Relaxed point defects in HfO2 (P21/c)

Each is one defect in a periodic cell, named by the atoms that it adds and removes. Nearby atoms may have rearranged, and its site needn't be the most stable one. Unless it was free, the lattice is the bulk crystal's, which may come from another functional.

One interstitial Au atom (AuHf24O48, charge +3), loosely relaxed in r2SCAN:
73
Lattice="5.9795 -5.1809 -5.2321 5.9795 5.1809 -5.2321 3.3849 0 10.4436" pbc="T T T"
O 8.421 0.868 -7.019
Hf 10.096 -0.225 -6.695
O 8.977 -1.753 -6.011
O 10.84 1.246 -5.315
O 6.226 -1.253 -5.165
O 11.338 -1.256 -5.111
O 6.143 3.914 -5.071
O 8.088 1.744 -4.47
O 8.007 -3.478 -4.372
Hf 9.848 -2.343 -4.133
Hf 9.863 2.679 -4.134
Hf 6.969 0.219 -3.782
Hf 12.029 0.186 -3.697
Hf 6.534 -4.991 -3.515
O 8.643 -0.878 -3.46
O 5.385 1.334 -2.802
O 5.165 -3.801 -2.652
O 10.434 1.298 -2.728
O 5.92 -1.386 -2.592
O 10.924 -1.357 -2.509
O 5.701 3.842 -2.444
O 7.554 -4.363 -1.815
O 7.615 0.835 -1.836
O 2.613 0.909 -1.773
O 12.729 0.853 -1.803
Hf 4.552 -0.195 -1.732
Hf 9.341 -0.232 -1.523
Hf 14.424 -0.223 -1.527
Hf 6.473 -2.819 -1.056
Hf 6.504 2.385 -1.092
O 3.079 -1.712 -0.878
O 8.198 3.462 -0.862
O 8.183 -1.758 -0.828
O 4.943 1.259 -0.177
O 9.976 1.254 -0.137
Au 2.552 -0.005 -0.009
O 5.375 -1.269 0.051
O 10.474 -1.261 0.102
O 7.183 -3.459 0.815
O 7.195 1.745 0.794
O 12.264 1.755 0.795
Hf 8.905 -2.376 1.074
Hf 8.913 2.802 1.064
Hf 6.026 0.216 1.491
Hf 11.108 0.225 1.487
O 2.492 -0.917 1.757
O 7.719 -0.862 1.77
O 12.838 -0.837 1.798
O 7.769 4.32 1.799
O 9.606 -3.841 2.521
O 4.395 1.309 2.452
O 9.526 1.35 2.474
O 4.863 -1.347 2.677
O 10.017 -1.305 2.691
O 10.076 3.865 2.744
O 6.7 0.852 3.401
Hf 3.371 -0.181 3.705
Hf 8.421 -0.194 3.661
Hf 5.564 -2.812 4.122
Hf 10.586 -2.686 4.1
Hf 10.602 2.335 4.097
Hf 5.557 2.373 4.133
O 7.289 -1.731 4.381
O 7.278 3.427 4.403
O 9.093 -3.92 5.148
O 3.982 1.239 5.105
O 9.112 1.248 5.076
O 4.509 -1.246 5.324
O 6.271 1.717 6.062
Hf 7.998 -2.369 6.254
Hf 7.966 2.789 6.291
Hf 5.12 0.176 6.724
O 6.918 -0.821 7.009

One interstitial Au atom (AuHf24O48, charge -1), loosely relaxed in r2SCAN:
73
Lattice="5.9795 -5.1809 -5.2321 5.9795 5.1809 -5.2321 3.3849 0 10.4436" pbc="T T T"
O 8.421 0.841 -7.014
Hf 10.176 -0.217 -6.765
Hf 7.278 2.405 -6.351
Hf 7.323 -2.877 -6.336
O 9.004 -1.765 -6.021
O 10.792 1.236 -5.316
O 11.387 -1.264 -5.176
O 6.115 -1.127 -5.159
O 6.177 3.976 -5.142
O 7.966 1.835 -4.435
Hf 9.923 -2.486 -4.283
Hf 9.748 2.817 -4.12
Hf 6.851 0.337 -3.765
Hf 11.962 0.215 -3.719
O 8.855 -0.524 -3.618
Au 7.544 -2.299 -3.372
O 5.305 1.375 -2.797
O 5.141 -3.904 -2.686
O 10.437 1.373 -2.709
O 10.917 -1.372 -2.554
O 5.761 3.847 -2.535
O 5.552 -1.282 -2.398
O 2.539 1.047 -2.109
O 7.608 0.842 -1.854
O 12.714 0.861 -1.828
O 7.513 -4.492 -1.656
Hf 9.348 -0.197 -1.576
Hf 14.44 -0.195 -1.561
Hf 4.059 -0.156 -1.494
Hf 6.479 2.385 -1.167
Hf 6.364 -2.83 -1.059
O 2.999 -1.706 -0.798
O 8.115 -1.676 -0.798
O 8.203 3.374 -0.818
O 4.993 1.263 -0.197
O 9.974 1.232 -0.138
O 10.466 -1.271 0.073
O 5.301 -1.27 0.163
O 2.464 1.034 0.292
O 7.144 -3.438 0.819
O 7.186 1.713 0.793
O 12.28 1.701 0.796
Hf 8.892 -2.375 1.056
Hf 8.881 2.796 1.075
Hf 6.03 0.181 1.497
Hf 11.098 0.197 1.508
Hf 0.939 0.26 1.536
O 7.724 -0.89 1.798
O 12.781 -0.91 1.805
O 7.712 4.319 1.765
O 2.565 -0.964 1.907
O 9.51 -3.869 2.448
O 4.443 1.281 2.441
O 9.533 1.327 2.461
O 10.025 -1.36 2.696
O 4.935 -1.334 2.734
O 10.019 3.86 2.697
O 6.751 0.867 3.373
Hf 3.331 -0.252 3.704
Hf 8.458 -0.216 3.674
Hf 5.572 -2.806 4.136
Hf 5.576 2.366 4.08
O 7.264 -1.719 4.413
O 7.268 3.486 4.368
O 9.097 1.324 5.045
O 9.12 -3.882 5.079
O 3.978 1.271 5.057
O 4.468 -1.271 5.312
O 6.337 1.697 5.896
Hf 8.007 -2.367 6.337
Hf 8.019 2.841 6.263
Hf 5.119 0.24 6.646
O 6.757 -0.897 7.012

One interstitial Au atom (AuHf24O48, charge -3), loosely relaxed in r2SCAN:
73
Lattice="5.9795 -5.1809 -5.2321 5.9795 5.1809 -5.2321 3.3849 0 10.4436" pbc="T T T"
O 8.374 0.77 -6.973
Hf 10.204 -0.198 -6.738
Hf 7.434 -2.892 -6.251
Hf 7.269 2.361 -6.302
O 9.124 -1.767 -5.999
O 10.79 1.262 -5.275
O 6.166 -1.174 -5.168
O 11.502 -1.157 -5.208
O 6.11 3.86 -5.117
O 7.955 1.788 -4.367
Hf 10.106 -2.33 -4.184
Hf 9.74 2.791 -4.116
Hf 4.684 -2.343 -4.037
Hf 6.845 0.201 -3.674
Hf 12.025 0.305 -3.723
Au 7.655 -2.611 -3.493
O 8.812 -0.595 -3.515
O 5.368 1.397 -2.776
O 10.447 1.385 -2.685
O 5.027 -3.866 -2.636
O 10.992 -1.295 -2.54
O 5.762 3.858 -2.538
O 5.477 -1.144 -2.339
O 2.745 1.411 -2.348
O 7.615 0.822 -1.777
O 12.751 0.928 -1.827
O 7.452 -4.49 -1.642
Hf 9.359 -0.188 -1.543
Hf 14.471 -0.184 -1.516
Hf 3.839 -0.083 -1.458
Hf 6.46 2.372 -1.174
Hf 6.306 -2.732 -1.142
O 8.21 3.365 -0.856
O 3.062 -1.87 -0.819
O 8.157 -1.705 -0.845
O 2.043 0.449 -0.324
O 4.904 1.297 -0.162
O 9.976 1.254 -0.116
O 10.482 -1.256 0.076
O 5.294 -1.258 0.202
O 7.167 -3.386 0.802
O 7.159 1.746 0.779
O 12.26 1.736 0.834
Hf 8.906 -2.366 1.05
Hf 8.884 2.814 1.083
Hf 0.875 0.177 1.479
Hf 6.02 0.181 1.491
Hf 11.116 0.204 1.531
O 7.732 -0.878 1.772
O 12.791 -0.91 1.792
O 7.741 4.35 1.768
O 2.601 -0.889 1.853
O 9.545 -3.89 2.465
O 4.489 1.336 2.453
O 9.53 1.336 2.465
O 10.018 -1.375 2.689
O 10.022 3.845 2.734
O 4.93 -1.304 2.768
O 6.801 0.893 3.31
Hf 3.268 -0.205 3.687
Hf 8.485 -0.237 3.682
Hf 5.607 2.358 4.048
Hf 5.582 -2.77 4.177
O 7.248 3.512 4.368
O 7.245 -1.652 4.469
O 3.974 1.299 5.049
O 8.986 -3.893 5.13
O 9.086 1.258 5.065
O 4.437 -1.234 5.336
O 6.382 1.593 5.74
Hf 7.976 2.77 6.299
Hf 5.111 0.289 6.652
O 6.678 -0.883 7.092

One interstitial Au atom (AuHf24O48, charge -2, atomic moments summing to 0.8 μB), loosely relaxed in r2SCAN:
73
Lattice="5.9795 -5.1809 -5.2321 5.9795 5.1809 -5.2321 3.3849 0 10.4436" pbc="T T T"
O 8.393 0.789 -6.986
Hf 10.194 -0.201 -6.755
Hf 7.405 -2.907 -6.27
Hf 7.275 2.373 -6.315
O 9.091 -1.756 -5.981
O 10.795 1.258 -5.289
O 11.481 -1.17 -5.201
O 6.146 -1.173 -5.141
O 6.111 3.871 -5.123
O 7.961 1.803 -4.378
Hf 10.082 -2.31 -4.193
Hf 4.643 -2.349 -4.061
Hf 9.752 2.798 -4.123
Hf 6.845 0.244 -3.703
Hf 12.024 0.301 -3.718
Au 7.646 -2.603 -3.485
O 8.802 -0.594 -3.518
O 5.357 1.379 -2.779
O 5.096 -3.874 -2.665
O 10.441 1.386 -2.693
O 10.983 -1.293 -2.546
O 5.754 3.843 -2.539
O 5.546 -1.197 -2.39
O 2.734 1.381 -2.331
O 7.613 0.828 -1.792
O 12.743 0.923 -1.826
O 7.464 -4.507 -1.626
Hf 9.355 -0.184 -1.542
Hf 14.455 -0.188 -1.521
Hf 3.877 -0.088 -1.462
Hf 6.464 2.368 -1.169
Hf 6.331 -2.759 -1.111
O 3.063 -1.851 -0.825
O 8.155 -1.705 -0.845
O 8.211 3.359 -0.845
O 2.11 0.496 -0.247
O 4.906 1.308 -0.159
O 9.973 1.253 -0.115
O 10.477 -1.257 0.077
O 5.3 -1.252 0.181
O 7.163 -3.381 0.812
O 7.155 1.748 0.785
O 12.257 1.734 0.829
Hf 8.906 -2.36 1.057
Hf 8.881 2.811 1.086
Hf 0.884 0.138 1.483
Hf 6.014 0.188 1.493
Hf 11.106 0.202 1.528
O 7.729 -0.871 1.773
O 12.784 -0.914 1.799
O 7.741 4.354 1.768
O 2.6 -0.901 1.872
O 9.552 -3.882 2.478
O 4.461 1.345 2.451
O 9.532 1.34 2.469
O 10.014 -1.364 2.696
O 10.029 3.86 2.738
O 4.928 -1.303 2.758
O 6.787 0.893 3.313
Hf 3.28 -0.22 3.711
Hf 8.473 -0.231 3.681
Hf 5.594 2.359 4.052
Hf 5.57 -2.772 4.166
O 7.242 3.509 4.371
O 7.237 -1.656 4.464
O 9.006 -3.889 5.119
O 3.972 1.294 5.062
O 9.096 1.265 5.064
O 4.443 -1.24 5.336
O 6.38 1.594 5.747
Hf 7.97 2.772 6.29
Hf 5.112 0.284 6.654
O 6.699 -0.885 7.091

One interstitial Au atom (AuHf24O48, atomic moments summing to 0.8 μB), loosely relaxed in r2SCAN:
73
Lattice="5.9795 -5.1809 -5.2321 5.9795 5.1809 -5.2321 3.3849 0 10.4436" pbc="T T T"
O 8.537 0.915 -7.097
Hf 10.286 -0.252 -6.864
Hf 7.333 -2.833 -6.342
Hf 7.294 2.392 -6.311
O 9.134 -1.883 -6.198
O 11.051 1.253 -5.42
O 11.478 -1.324 -5.171
O 6.222 3.958 -5.163
O 6.217 -1.291 -5.087
Au 9.07 0.286 -4.584
O 8.099 -3.514 -4.512
Hf 9.802 -2.399 -4.2
O 7.799 2.035 -4.235
Hf 12.036 0.202 -3.736
Hf 6.689 0.14 -3.589
O 8.341 -1.297 -3.131
O 5.352 -3.863 -2.781
O 5.244 1.329 -2.692
O 10.477 1.408 -2.717
O 5.86 3.821 -2.563
O 10.902 -1.298 -2.524
O 5.72 -1.345 -2.446
O 7.662 -4.278 -1.84
O 2.468 0.786 -1.805
O 7.628 0.816 -1.826
O 12.752 0.856 -1.829
Hf 14.468 -0.213 -1.559
Hf 9.346 -0.266 -1.495
Hf 4.187 -0.225 -1.481
Hf 6.528 -2.791 -1.088
Hf 6.483 2.369 -1.105
O 8.22 3.437 -0.857
O 3.064 -1.767 -0.778
O 8.162 -1.66 -0.664
O 4.908 1.233 -0.106
O 9.997 1.236 -0.119
O 10.513 -1.267 0.108
O 5.367 -1.248 0.152
O 7.26 -3.475 0.818
O 7.235 1.7 0.779
O 12.302 1.71 0.769
Hf 8.936 -2.371 1.125
Hf 3.804 -2.263 1.14
Hf 8.935 2.791 1.067
Hf 0.924 0.231 1.484
Hf 6.049 0.227 1.533
Hf 11.134 0.218 1.511
O 12.882 -0.854 1.734
O 7.747 -0.879 1.846
O 2.692 -0.756 1.794
O 7.762 4.3 1.778
O 9.582 -3.861 2.487
O 9.565 1.323 2.499
O 4.49 1.367 2.493
O 4.952 -1.289 2.749
O 10.078 -1.328 2.735
O 10.064 3.822 2.709
O 6.778 0.873 3.427
Hf 3.385 -0.185 3.712
Hf 8.482 -0.23 3.706
Hf 5.592 -2.81 4.125
Hf 5.6 2.382 4.127
O 7.307 -1.738 4.407
O 7.324 3.441 4.385
O 9.127 -3.923 5.08
O 9.114 1.225 5.115
O 4.033 1.265 5.105
O 4.521 -1.263 5.34
O 6.336 1.728 6.029
Hf 8.025 -2.41 6.294
Hf 8.068 2.802 6.274
Hf 5.174 0.203 6.73
O 6.882 -0.876 7.015

One interstitial Au atom (AuHf48O96, charge +1), relaxed in r2SCAN:
145
Lattice="-4.2497 10.3618 -5.2184 -4.2497 -10.3618 -5.2184 -6.8444 0 10.4574" pbc="T T T"
Hf -7.593 0.222 -8.923
O -8.679 -1.326 -7.716
O -6.855 -4.305 -7.028
O -6.843 0.903 -7.045
Hf -10.251 -0.217 -6.755
Hf -8.036 -2.803 -6.309
Hf -8.033 2.376 -6.297
O -6.324 -1.704 -6.032
O -6.343 3.49 -5.97
O -4.492 1.285 -5.352
O -4.485 -9.092 -5.332
O -4.509 -3.932 -5.328
O -9.597 1.254 -5.345
O -4.488 6.433 -5.339
O -9.119 -1.254 -5.106
O -7.297 -3.448 -4.414
O -7.293 1.718 -4.415
O -7.266 6.906 -4.438
Hf -5.582 -2.351 -4.154
Hf -5.603 -7.565 -4.136
Hf -10.679 -2.376 -4.134
Hf -5.572 2.807 -4.122
Hf -5.556 7.996 -4.141
Hf -8.472 -4.958 -3.698
Hf -8.46 0.206 -3.695
Hf -3.37 0.251 -3.708
Hf -8.428 5.399 -3.731
Hf -3.345 5.403 -3.694
Hf -3.566 -4.983 -3.612
O -6.752 -6.033 -3.421
O -11.86 -0.88 -3.417
O -6.743 -0.868 -3.418
O -6.73 4.319 -3.414
O -4.912 -9.018 -2.73
O -10.046 -3.846 -2.721
O -4.998 -3.824 -2.699
O -10.028 1.317 -2.729
O -4.927 1.336 -2.727
O -4.914 6.523 -2.731
O -9.494 3.804 -2.554
O -4.497 -6.501 -2.472
O -9.545 -1.342 -2.492
O -4.418 -1.331 -2.517
O -4.428 3.849 -2.495
O -7.756 -4.322 -1.79
O -2.623 -4.334 -1.828
O -7.706 0.845 -1.806
O -12.833 0.85 -1.813
O -2.622 0.886 -1.802
O -7.713 6.049 -1.82
Hf -6.059 -5.396 -1.49
Hf -11.114 -0.228 -1.53
Hf -5.993 -0.23 -1.526
Hf -5.996 4.966 -1.524
Hf -8.905 -2.803 -1.073
Hf -3.767 -2.792 -1.094
Hf -8.864 2.353 -1.091
Hf -3.794 2.381 -1.084
Hf -8.867 7.555 -1.094
O -12.215 3.352 -0.909
O -7.186 -6.929 -0.818
O -12.283 -1.725 -0.797
O -7.176 -1.73 -0.804
O -2.046 -1.717 -0.835
O -7.152 3.442 -0.815
O -2.073 3.461 -0.808
O -7.173 8.638 -0.814
O -10.431 6.418 -0.15
O -10.467 -3.928 -0.096
O -5.338 -3.925 -0.12
O -10.442 1.227 -0.111
O -5.35 1.245 -0.115
O -5.352 6.438 -0.119
O -9.98 -6.436 0.126
O -4.874 -6.437 0.101
O -9.977 -1.269 0.13
O -4.854 -1.266 0.109
O -9.885 3.87 0.076
O -4.864 3.927 0.12
O -8.147 -8.646 0.799
O -13.269 -3.458 0.816
O -8.148 -3.467 0.812
O -13.225 1.662 0.754
O -8.131 1.696 0.803
O -3.052 1.719 0.808
O -8.146 6.894 0.795
Hf -11.497 2.72 1.047
Hf -6.416 -7.591 1.056
Hf -11.552 -2.375 1.1
Hf -6.429 -2.384 1.075
Hf -6.423 2.795 1.084
Hf -9.338 -4.958 1.533
Hf -9.303 0.199 1.533
Hf -4.216 0.207 1.524
Hf -9.288 5.383 1.538
O -7.593 -6.053 1.748
O -12.722 -0.873 1.824
O -7.604 -0.888 1.82
O -2.491 -0.869 1.791
O -7.603 4.297 1.811
O -12.936 4.024 1.97
O -5.755 -3.868 2.462
O -10.888 -3.837 2.519
O -10.873 1.332 2.497
O -5.786 1.321 2.498
O -10.86 6.599 2.528
O -10.403 -6.496 2.744
O -10.41 -1.33 2.742
O -5.294 -1.35 2.728
O -5.3 3.838 2.729
O -10.456 3.867 2.721
O -8.549 -4.296 3.424
O -8.58 0.866 3.43
O -3.474 0.859 3.412
O -8.579 6.045 3.421
Hf -6.779 -5.459 3.542
Hf -11.989 -5.402 3.711
Hf -11.988 -0.203 3.704
Hf -6.861 -0.217 3.698
Hf -6.855 4.965 3.705
Hf -11.991 4.941 3.762
Hf -9.752 -7.998 4.124
Hf -9.781 -2.767 4.148
Hf -9.751 2.383 4.141
Hf -4.657 2.362 4.129
Hf -9.753 7.565 4.149
O -8.038 -1.723 4.446
O -8.043 3.467 4.417
O -6.223 1.259 5.111
O -10.869 -1.213 5.324
O -10.853 3.932 5.347
O -10.868 -6.44 5.364
O -5.73 -1.247 5.35
O -10.84 9.111 5.351
Au -7.937 -4.925 5.884
O -9.035 1.754 6.033
O -9.233 -3.171 6.19
Hf -7.301 2.818 6.313
Hf -7.308 -2.222 6.375
Hf -5.064 0.232 6.75
O -8.442 -0.737 7.029
O -8.47 4.32 7.036
O -6.638 1.365 7.728
O -6.166 -1.281 7.97
Hf -7.737 -0.171 8.951

One interstitial Au atom (AuHf48O96, charge +2, atomic moments summing to 0.9 μB), relaxed in r2SCAN:
145
Lattice="-4.2497 10.3618 -5.2184 -4.2497 -10.3618 -5.2184 -6.8444 0 10.4574" pbc="T T T"
Hf -7.888 0.203 -8.72
O -8.764 -1.319 -7.651
O -6.86 -4.292 -7.032
O -6.921 0.854 -6.996
Hf -10.347 -0.218 -6.667
Hf -8.035 -2.806 -6.28
Hf -8.046 2.416 -6.278
O -6.325 -1.707 -6.022
O -6.314 3.466 -6.026
O -4.517 -9.097 -5.288
O -4.489 -3.916 -5.342
O -9.595 1.258 -5.321
O -4.493 1.26 -5.347
O -4.5 6.428 -5.331
O -9.135 -1.257 -5.102
O -7.295 -3.453 -4.407
O -7.269 1.751 -4.415
O -7.32 6.892 -4.411
Hf -5.617 -7.527 -4.138
Hf -10.684 -2.416 -4.145
Hf -5.559 -2.381 -4.137
Hf -5.552 2.826 -4.128
Hf -5.634 7.968 -4.12
Hf -8.383 0.218 -3.757
Hf -8.475 -4.965 -3.684
Hf -3.352 -4.954 -3.691
Hf -3.35 0.216 -3.688
Hf -8.478 5.387 -3.679
Hf -3.355 5.403 -3.697
O -6.757 -6.033 -3.411
O -11.808 -0.854 -3.427
O -6.7 -0.853 -3.434
O -6.748 4.315 -3.41
O -9.967 1.319 -2.772
O -5.044 -8.979 -2.659
O -10.048 -3.855 -2.7
O -4.925 -3.848 -2.725
O -4.913 1.342 -2.725
O -4.919 6.529 -2.719
O -4.432 -6.507 -2.505
O -9.436 -1.382 -2.546
O -4.426 -1.338 -2.494
O -9.56 3.833 -2.486
O -4.433 3.86 -2.494
O -12.716 0.975 -1.855
O -7.724 -4.328 -1.794
O -2.614 -4.31 -1.807
O -7.72 0.851 -1.809
O -2.608 0.879 -1.798
O -7.732 6.047 -1.795
Hf -10.841 -0.202 -1.702
Hf -6.005 -5.397 -1.521
Hf -5.995 -0.219 -1.517
Hf -6.002 4.975 -1.526
Hf -8.863 -2.835 -1.067
Hf -3.804 -2.812 -1.088
Hf -8.846 2.394 -1.084
Hf -3.799 2.378 -1.084
Hf -8.928 7.536 -1.077
O -12.216 -1.813 -0.899
O -7.186 -6.908 -0.798
O -7.167 -1.731 -0.804
O -2.091 -1.728 -0.801
O -7.16 3.471 -0.793
O -2.079 3.472 -0.804
O -7.211 8.612 -0.79
O -10.399 1.27 -0.156
O -10.465 -3.937 -0.087
O -5.368 -3.931 -0.109
O -5.36 1.257 -0.113
O -10.483 6.434 -0.096
O -5.357 6.438 -0.105
Au -12.789 -0.001 0.015
O -9.992 -6.446 0.138
O -4.873 -6.438 0.118
O -9.963 -1.265 0.083
O -4.871 -1.257 0.126
O -9.979 3.933 0.127
O -4.862 3.931 0.122
O -8.154 -8.655 0.816
O -13.255 -3.462 0.798
O -8.151 -3.473 0.818
O -8.139 1.728 0.815
O -3.065 1.732 0.818
O -8.165 6.895 0.821
O -13.358 1.813 0.932
Hf -6.445 -7.555 1.075
Hf -11.495 -2.474 1.102
Hf -6.431 -2.378 1.097
Hf -6.426 2.813 1.101
Hf -11.518 2.856 1.117
Hf -9.311 -4.983 1.541
Hf -9.314 0.22 1.513
Hf -4.236 0.219 1.53
Hf -9.326 5.399 1.537
O -7.619 -6.069 1.827
O -7.622 -0.879 1.811
O -2.51 -0.85 1.822
O -12.721 4.326 1.818
O -7.616 4.31 1.82
O -12.857 -0.974 1.888
O -10.893 -3.862 2.508
O -5.798 -3.859 2.508
O -10.935 1.314 2.468
O -5.805 1.338 2.508
O -10.906 6.523 2.517
O -10.431 -6.5 2.744
O -10.462 -1.342 2.707
O -5.318 -1.342 2.739
O -10.419 3.838 2.735
O -5.305 3.848 2.739
O -10.389 9.047 2.785
O -8.592 -4.316 3.431
O -8.611 0.861 3.414
O -3.531 0.853 3.447
O -8.604 6.035 3.435
Hf -12.013 -5.379 3.712
Hf -6.874 -5.402 3.711
Hf -11.985 -0.206 3.734
Hf -6.88 -0.215 3.702
Hf -11.998 4.963 3.716
Hf -6.878 4.954 3.705
Hf -9.761 2.369 4.148
Hf -9.807 7.506 4.135
Hf -9.829 -7.887 4.15
Hf -9.757 -2.803 4.151
Hf -4.672 2.381 4.151
O -8.052 -1.714 4.433
O -8.047 3.446 4.43
O -8.068 -6.9 4.454
O -6.229 1.246 5.132
O -10.859 -6.425 5.339
O -10.846 -1.246 5.339
O -10.841 3.928 5.349
O -5.738 -1.259 5.361
O -10.925 9.092 5.408
O -9.028 -3.446 6.041
O -9.023 1.713 6.038
Hf -7.313 -2.369 6.323
Hf -7.317 2.803 6.32
Hf -5.089 0.206 6.737
O -8.483 4.315 7.04
O -8.464 -0.862 7.058
O -6.612 1.342 7.764
Hf -7.761 -0.221 8.958

One interstitial F atom (FHf24O48, atomic moments summing to 0.9 μB), loosely relaxed in r2SCAN:
73
Lattice="5.9795 -5.1809 -5.2321 5.9795 5.1809 -5.2321 3.3849 0 10.4436" pbc="T T T"
Hf 10.293 -0.353 -6.67
F 8.288 0.475 -6.586
Hf 7.288 -2.839 -6.252
Hf 7.287 2.394 -6.316
O 9.079 -1.844 -5.983
O 10.82 1.189 -5.321
O 6.184 -1.309 -5.063
O 11.367 -1.322 -5.084
O 6.227 3.865 -5.083
O 8.05 -3.494 -4.358
O 8.002 1.712 -4.383
Hf 9.76 -2.431 -4.09
Hf 9.727 2.767 -4.115
Hf 6.837 0.161 -3.685
Hf 11.99 0.179 -3.699
O 8.587 -0.906 -3.398
O 5.286 -3.947 -2.674
O 5.305 1.301 -2.672
O 10.394 1.293 -2.711
O 10.898 -1.366 -2.461
O 5.76 -1.399 -2.443
O 5.809 3.785 -2.45
O 12.771 0.926 -1.932
O 7.609 -4.349 -1.781
O 7.617 0.814 -1.784
O 2.468 0.805 -1.731
Hf 9.32 -0.263 -1.499
Hf 4.219 -0.235 -1.489
Hf 14.417 -0.218 -1.497
Hf 6.422 -2.845 -1.063
Hf 11.502 2.325 -1.128
Hf 6.473 2.296 -1.036
O 3.049 -1.788 -0.792
O 8.143 -1.751 -0.773
O 8.172 3.41 -0.76
O 4.891 1.204 -0.063
O 9.999 1.248 -0.065
O 5.342 -1.311 0.166
O 10.442 -1.264 0.154
O 12.534 1.177 0.369
O 7.183 -3.518 0.789
O 7.215 1.64 0.843
Hf 8.885 -2.411 1.124
Hf 8.917 2.763 1.145
Hf 0.891 0.19 1.555
Hf 6.003 0.164 1.578
Hf 11.102 0.174 1.584
O 2.603 -0.902 1.843
O 7.695 4.242 1.842
O 7.687 -0.96 1.901
O 12.807 -0.919 1.961
O 11.96 2.077 2.107
O 9.545 -3.865 2.524
O 4.436 1.29 2.541
O 9.527 1.255 2.586
O 4.895 -1.367 2.758
O 10.029 -1.368 2.772
O 9.978 3.853 2.778
O 6.735 0.837 3.48
Hf 3.341 -0.247 3.746
Hf 8.44 -0.28 3.791
Hf 5.569 2.347 4.185
O 7.204 -1.763 4.536
O 7.26 3.479 4.495
O 9.152 -3.972 5.143
O 4.001 1.226 5.144
O 9.083 1.229 5.155
O 4.498 -1.297 5.393
O 6.278 1.747 6.093
Hf 7.838 -2.486 6.419
Hf 8.022 2.772 6.356
Hf 5.145 0.195 6.794
O 6.935 -0.743 7.02

One interstitial F atom (FHf48O96, charge -1), relaxed in r2SCAN:
145
Lattice="-4.2497 10.3618 -5.2184 -4.2497 -10.3618 -5.2184 -6.8444 0 10.4574" pbc="T T T"
Hf -7.534 0.183 -8.879
O -9.134 1.304 -7.948
O -8.747 -1.337 -7.678
O -6.84 -4.272 -7.034
O -6.812 0.89 -7.03
Hf -10.261 -0.218 -6.722
Hf -8.009 -2.782 -6.286
Hf -8.02 2.364 -6.301
O -6.312 3.465 -6.014
O -6.375 -1.644 -5.826
O -4.492 -9.112 -5.344
O -4.491 -3.907 -5.334
O -4.483 1.248 -5.32
O -9.594 1.264 -5.331
O -4.496 6.427 -5.339
O -9.127 -1.249 -5.071
O -7.274 -3.484 -4.392
O -7.277 1.705 -4.411
O -7.275 6.901 -4.4
Hf -5.55 -7.566 -4.126
Hf -10.691 -2.355 -4.093
Hf -5.573 -2.371 -4.072
Hf -5.566 2.804 -4.126
Hf -5.558 7.996 -4.12
Hf -8.453 -4.963 -3.673
Hf -3.341 -4.959 -3.693
Hf -8.47 0.212 -3.665
Hf -3.345 0.221 -3.684
Hf -8.458 5.4 -3.681
Hf -3.344 5.404 -3.705
O -6.736 -6.067 -3.395
O -11.852 -0.831 -3.407
O -6.742 4.307 -3.401
O -6.758 -0.882 -3.338
O -10.031 -3.853 -2.711
O -4.904 -3.861 -2.701
O -10.025 1.337 -2.719
O -4.91 1.337 -2.712
O -4.907 6.512 -2.732
O -4.424 -6.528 -2.484
O -9.55 -1.329 -2.475
O -4.425 -1.334 -2.467
O -4.425 3.85 -2.485
O -9.544 3.858 -2.485
O -7.709 -4.316 -1.789
O -2.595 -4.305 -1.802
O -12.855 0.877 -1.781
O -7.702 0.887 -1.79
O -2.596 0.874 -1.8
O -7.711 6.059 -1.79
Hf -6 -5.403 -1.51
Hf -11.145 -0.211 -1.45
Hf -6.002 -0.219 -1.492
Hf -5.982 4.982 -1.512
Hf -8.909 -2.801 -1.064
Hf -3.77 -2.811 -1.063
Hf -8.86 2.397 -1.085
Hf -3.767 2.379 -1.075
Hf -8.896 7.558 -1.067
O -12.192 -1.959 -0.991
O -7.176 -6.904 -0.788
O -7.161 -1.733 -0.784
O -2.053 -1.714 -0.79
O -7.147 3.484 -0.784
O -2.056 3.474 -0.798
O -7.188 8.648 -0.776
O -10.451 -3.948 -0.097
O -5.336 -3.928 -0.099
O -10.353 1.34 -0.137
O -5.332 1.265 -0.101
O -10.471 6.449 -0.112
O -5.332 6.457 -0.112
O -9.984 -6.446 0.141
O -4.858 -6.441 0.128
O -9.877 -1.296 0.117
O -4.859 -1.254 0.139
O -9.982 3.947 0.123
O -4.842 3.935 0.13
F -11.988 -0.188 0.49
O -8.155 -8.634 0.822
O -8.134 -3.476 0.822
O -8.111 1.722 0.824
O -3.023 1.72 0.813
O -8.162 6.912 0.836
O -13.352 1.828 0.883
Hf -6.435 -7.551 1.103
Hf -6.439 -2.372 1.102
Hf -11.624 -2.293 1.061
Hf -11.554 2.803 1.101
Hf -6.42 2.813 1.102
Hf -9.343 -4.947 1.536
Hf -9.343 0.227 1.51
Hf -4.211 0.221 1.538
Hf -9.325 5.384 1.526
O -7.616 -6.05 1.822
O -7.613 -0.865 1.818
O -2.511 -0.873 1.814
O -12.71 4.336 1.817
O -7.595 4.316 1.806
O -13.005 -1.252 2.188
O -10.9 -3.805 2.494
O -5.776 -3.845 2.508
O -10.912 1.334 2.506
O -5.779 1.336 2.512
O -10.899 6.513 2.497
O -10.451 -1.292 2.728
O -5.3 -1.332 2.746
O -10.42 3.832 2.736
O -5.295 3.846 2.748
O -10.413 9.027 2.741
O -10.421 -6.502 2.751
O -8.595 -4.308 3.434
O -8.593 0.868 3.418
O -3.469 0.88 3.424
O -8.637 5.946 3.429
Hf -11.982 -5.377 3.712
Hf -6.875 -5.397 3.705
Hf -6.875 -0.212 3.702
Hf -11.977 4.96 3.715
Hf -6.874 4.959 3.717
Hf -12.001 -0.272 3.762
Hf -9.774 -2.798 4.135
Hf -9.768 2.359 4.145
Hf -9.748 7.516 4.109
Hf -9.775 -7.978 4.164
Hf -4.65 2.376 4.153
O -8.043 -6.909 4.428
O -8.055 -1.713 4.425
O -8.039 3.437 4.427
O -6.216 1.254 5.117
O -10.854 -6.416 5.355
O -10.843 -1.268 5.37
O -5.739 -1.252 5.35
O -10.842 3.917 5.356
O -10.81 9.093 5.363
O -9.023 -3.456 6.031
O -9.016 1.712 6.041
O -9.004 6.858 5.979
Hf -7.303 -2.37 6.314
Hf -7.304 2.807 6.322
Hf -5.075 0.222 6.76
O -8.477 -0.873 7.048
O -8.48 4.308 7.048
O -6.654 1.34 7.726
Hf -7.717 -0.217 8.941
